Tetragonal RbScH4 from first principles

This crystal was modelled from RbGaH4 (I-4m2; itself a randomly generated crystal) by replacing Ga by Sc.

PBEsol: plane-wave DFT (GPAW), gave the structure
MACE-MPA-0+D3(BJ): machine-learned potential, relaxed for itself

Computing times, on virtual CPUs of a shared server
Method | k-points | One run
PBEsol (GPAW) | 7×7×7 | 71 s on 2 CPUs
MACE-MPA-0+D3(BJ) | n/a | under 1 s on 1 CPU
One run is the wall time to compute the 6-atom cell from scratch, at fixed geometry with those k-points, plus any analysis of its bands, orbitals and charges, which differs between methods.

The cell's proportions changed by 71% as it relaxed. A machine-learned potential finds that this structure, once disturbed, distorts and gains at least 196 meV per atom. In PBEsol, the valence edge lies off the points of symmetry and was only roughly located, which at times puts the hole mass 10% or more off.

Band gap (eV): PBEsol gives 0.47
Formation energy (eV/atom): PBEsol gives −0.149, MACE-MPA-0+D3(BJ) gives −0.261
Volume per atom (Å³): PBEsol gives 15.62, MACE-MPA-0+D3(BJ) gives 15.67
Harmonic-mean electron mass (m_e): PBEsol gives 0.781
Harmonic-mean hole mass (m_e): PBEsol gives 0.74

In PBEsol the gap is indirect; the valence edge is mainly H s; the conduction edge is mainly Sc d.

At 0 K, MACE-MPA-0+D3(BJ) finds it unstable against strain.

data_RbScH4
_symmetry_space_group_name_H-M 'I-4m2'
_symmetry_Int_Tables_number 119
_cell_length_a 7.885
_cell_length_b 7.885
_cell_length_c 3.015
_cell_angle_alpha 90
_cell_angle_beta 90
_cell_angle_gamma 90
loop_
_atom_site_label
_atom_site_fract_x
_atom_site_fract_y
_atom_site_fract_z
H1 0.195 0 0.1066
Sc1 0 0 0.5
Rb1 0 0.5 0.25

Sc has 8 H at 1.94 to 2.39 Å.